Relaxed structures: P63/mmc PdTe(10-10) on P-6m2 NbN(10-10)

3 cells of PdTe(10-10) on 8 of NbN(10-10), with [1-210] along [1-213]; the film is strained by −0.8% and −4.4% in the plane and +3.3% along its normal. The learned potential PET-MAD placed the film on the substrate, for up to three pairs of terminations. DFT then relaxed up to 6 Å on each side of the interface, with the rest of the substrate held and the rest of the film rigid, and the same atoms of each slab alone.

The interface (40 N, 40 Nb, 24 Pd and 24 Te atoms), relaxed in r2SCAN+rVV10:
128
Lattice="2.8728 2.9481 0 -11.491 11.7922 0 0 0 40.32" pbc="T T F"
Nb 0 2.946 6.687
Nb 2.872 2.946 6.687
Nb -2.873 5.895 6.687
Nb 0 5.895 6.687
Nb -5.746 8.843 6.687
Nb -2.873 8.843 6.687
Nb -8.619 11.791 6.687
Nb -5.746 11.791 6.687
N 1.434 1.471 7.529
N -1.439 4.419 7.529
N 1.434 4.419 7.529
N -4.311 7.367 7.529
N -1.439 7.367 7.529
N -7.184 10.315 7.529
N -4.311 10.315 7.529
N -7.184 13.263 7.529
Nb -0.001 1.473 9.213
Nb -2.874 4.421 9.213
Nb -0.001 4.421 9.213
Nb -5.747 7.369 9.213
Nb -2.874 7.369 9.213
Nb -8.62 10.317 9.213
Nb -5.747 10.317 9.213
Nb -8.62 13.265 9.213
N -1.439 2.947 10.074
N 1.434 2.947 10.074
N -4.312 5.895 10.074
N -1.439 5.895 10.074
N -7.185 8.843 10.074
N -4.312 8.843 10.074
N -10.057 11.791 10.074
N -7.185 11.791 10.074
Nb 0 0 11.778
Nb -2.873 2.948 11.778
Nb 0 2.948 11.778
Nb -5.746 5.896 11.778
Nb -2.873 5.896 11.778
Nb -8.618 8.844 11.778
Nb -5.745 8.844 11.778
Nb -8.618 11.792 11.778
N -1.436 1.474 12.629
N 1.436 1.474 12.629
N -4.309 4.422 12.629
N -1.436 4.422 12.629
N -7.182 7.37 12.629
N -4.309 7.37 12.629
N -10.055 10.318 12.629
N -7.182 10.318 12.629
Nb 0 1.473 14.342
Nb -2.874 4.422 14.339
Nb -0.001 4.42 14.34
Nb -5.743 7.368 14.343
Nb -2.872 7.37 14.343
Nb -8.616 10.319 14.341
Nb -5.742 10.316 14.338
Nb -8.618 13.265 14.344
N -1.433 2.946 15.186
N 1.436 2.948 15.191
N -4.305 5.894 15.185
N -1.438 5.898 15.181
N -7.178 8.84 15.179
N -4.309 8.843 15.184
N -10.051 11.789 15.198
N -7.184 11.793 15.191
Nb -0.005 0.007 16.94
Nb -2.89 2.975 16.931
Nb 0 2.956 16.91
Nb -2.869 5.898 16.931
Nb -5.742 8.835 16.929
Nb -8.614 11.784 16.909
Nb -5.717 11.757 16.924
Nb -2.869 8.839 16.965
N -1.425 4.414 17.531
N -7.191 7.385 17.525
N -4.308 7.369 17.526
N -1.424 7.354 17.53
N -7.186 10.323 17.532
N 1.443 4.414 17.554
N -10.051 10.316 17.59
N -10.052 13.265 17.557
Te -6.77 12.841 19.867
Te -1.972 2.051 19.956
Te -5.779 5.93 20.076
Pd 0.426 2.509 21.122
Pd -9.137 12.332 21.063
Pd -7.263 10.351 21.214
Pd -1.442 4.482 21.263
Pd -3.385 6.432 21.258
Pd -5.312 8.397 21.26
Te -0.025 0.029 22.257
Te -3.854 3.982 22.33
Te -4.862 10.863 22.298
Te -0.488 3.453 23.647
Te -8.189 11.354 23.614
Te -4.353 7.419 23.719
Pd -0.978 1.012 24.843
Pd -0.033 5.926 24.829
Pd -8.651 8.891 24.816
Pd -7.707 13.802 24.823
Pd -4.811 4.946 24.86
Pd -3.88 9.873 24.858
Te 1.403 1.512 26.103
Te -2.427 5.442 26.103
Te -6.258 9.373 26.103
Te -1.95 2.002 27.327
Te -5.78 5.933 27.327
Te -9.61 9.864 27.327
Pd 0.438 2.499 28.575
Pd -1.468 4.462 28.579
Pd -3.392 6.43 28.575
Pd -5.298 8.393 28.579
Pd -7.222 10.361 28.575
Pd -9.129 12.323 28.579
Te -0.036 0.041 29.781
Te -3.867 3.971 29.781
Te -7.697 7.902 29.781
Te -0.515 3.48 31.156
Te -4.345 7.411 31.156
Te -8.175 11.341 31.156
Pd -0.969 1.022 32.25
Pd -4.799 4.953 32.25
Pd -0.056 5.937 32.258
Pd -8.629 8.883 32.25
Pd -3.886 9.867 32.258
Pd -7.717 13.798 32.258
Te 1.403 1.513 33.519
Te -2.427 5.444 33.519
Te -6.257 9.375 33.519

The strained slab of P63/mmc PdTe(10-10) alone (24 Pd and 24 Te atoms), relaxed in r2SCAN+rVV10:
48
Lattice="2.8728 2.9481 0 -11.491 11.7922 0 0 0 26.88" pbc="T T F"
Te -1.932 1.993 6.681
Te -5.762 5.924 6.675
Te -9.592 9.853 6.679
Pd 0.439 2.471 7.927
Pd -1.432 4.465 7.924
Pd -3.39 6.403 7.919
Pd -5.264 8.395 7.916
Pd -7.222 10.333 7.926
Pd -9.095 12.326 7.919
Te -0.017 0.027 9.024
Te -3.85 3.962 9.023
Te -7.677 7.888 9.022
Te -0.498 3.472 10.402
Te -4.328 7.402 10.399
Te -8.157 11.33 10.401
Pd -0.973 1.014 11.569
Pd -2.897 2.984 11.567
Pd -4.803 4.945 11.565
Pd -6.728 6.914 11.563
Pd -8.635 8.875 11.571
Pd -10.559 10.845 11.562
Te 1.416 1.508 12.832
Te -2.414 5.439 12.832
Te -6.245 9.369 12.832
Te -1.937 1.998 14.056
Te -5.767 5.929 14.056
Te -9.598 9.86 14.056
Pd 0.451 2.495 15.304
Pd -1.455 4.458 15.308
Pd -3.379 6.426 15.304
Pd -5.285 8.389 15.308
Pd -7.21 10.357 15.304
Pd -9.116 12.32 15.308
Te -0.024 0.037 16.51
Te -3.854 3.968 16.51
Te -7.684 7.898 16.51
Te -0.502 3.476 17.885
Te -4.332 7.407 17.885
Te -8.162 11.338 17.885
Pd -0.956 1.018 18.979
Pd -4.786 4.949 18.979
Pd -0.043 5.933 18.988
Pd -8.616 8.88 18.979
Pd -3.874 9.864 18.988
Pd -7.704 13.795 18.988
Te 1.416 1.51 20.248
Te -2.414 5.44 20.248
Te -6.244 9.371 20.248
